Relaxed crystal structures

NaMgCoH6 (F-43m), relaxed in r2SCAN:
{"group": "F-43m", "cell": {"a": 6.562}, "sites": [["Na", "4a", 0, 0, 0], ["Mg", "4b", 0.5, 0.5, 0.5], ["Co", "4c", 0.25, 0.25, 0.25], ["H", "24g", 0.019, 0.25, 0.25]]}

Na3CoH6 (R-3), relaxed in r2SCAN:
{"group": "R-3", "cell": {"a": 5.172, "c": 12.619}, "sites": [["Co", "3a", 0, 0, 0], ["Na", "3b", 0, 0, 0.5], ["Na", "6c", 0, 0, 0.2494], ["H", "18f", 0.165, 0.2778, 0.07]]}

NaCoO2 (R-3m), relaxed in r2SCAN:
{"group": "R-3m", "cell": {"a": 2.881, "c": 15.481}, "sites": [["Na", "3a", 0, 0, 0], ["Co", "3b", 0, 0, 0.5], ["O", "6c", 0, 0, 0.2302]]}

NaCo(CO3)2 (R-3), relaxed in r2SCAN:
{"group": "R-3", "cell": {"a": 4.581, "c": 15.881}, "sites": [["Na", "3a", 0, 0, 0], ["Co", "3b", 0, 0, 0.5], ["C", "6c", 0, 0, 0.2336], ["O", "18f", 0.262, -0.0334, 0.2361]]}

NaCo(CO3)2 (P-3), relaxed in r2SCAN:
{"group": "P-3", "cell": {"a": 4.558, "c": 5.821}, "sites": [["Co", "1a", 0, 0, 0], ["Na", "1b", 0, 0, 0.5], ["C", "2d", "2/3", "1/3", 0.1852], ["O", "6g", -0.0695, 0.3004, 0.1923]]}

NaSrCoH4 (I-4m2), relaxed in r2SCAN:
{"group": "I-4m2", "cell": {"a": 5.151, "c": 6.867}, "sites": [["Co", "2a", 0, 0, 0], ["Na", "2c", 0, 0.5, 0.25], ["Sr", "2d", 0, 0.5, 0.75], ["H", "8g", 0.2146, 0.2146, 0]]}

Na3CoC3O3 (P-62m), relaxed in r2SCAN:
{"group": "P-62m", "cell": {"a": 6.699, "c": 3.913}, "sites": [["Co", "1a", 0, 0, 0], ["C", "3f", 0.2533, 0, 0], ["O", "3f", 0.4359, 0, 0], ["Na", "3g", 0.6788, 0, 0.5]]}

NaCo(CO3)2 (R-3), relaxed in PBEsol:
{"group": "R-3", "cell": {"a": 4.579, "c": 15.98}, "sites": [["Na", "3a", 0, 0, 0], ["Co", "3b", 0, 0, 0.5], ["C", "6c", 0, 0, 0.2324], ["O", "18f", 0.2631, -0.0335, 0.2351]]}

NaCo(CO3)2 (P-31c), relaxed in r2SCAN:
{"group": "P-31c", "cell": {"a": 4.577, "c": 10.706}, "sites": [["Co", "2b", 0, 0, 0], ["Na", "2c", "1/3", "2/3", 0.25], ["C", "4f", "2/3", "1/3", 0.0987], ["O", "12i", -0.0703, 0.3012, 0.1028]]}

NaCo(CO3)2 (R-3c), relaxed in r2SCAN:
{"group": "R-3c", "cell": {"a": 4.574, "c": 32.176}, "sites": [["Co", "6b", 0, 0, 0], ["Na", "6a", 0, 0, 0.25], ["C", "12c", "1/3", "2/3", 0.0331], ["O", "36f", 0.0706, -0.3005, 0.0343]]}
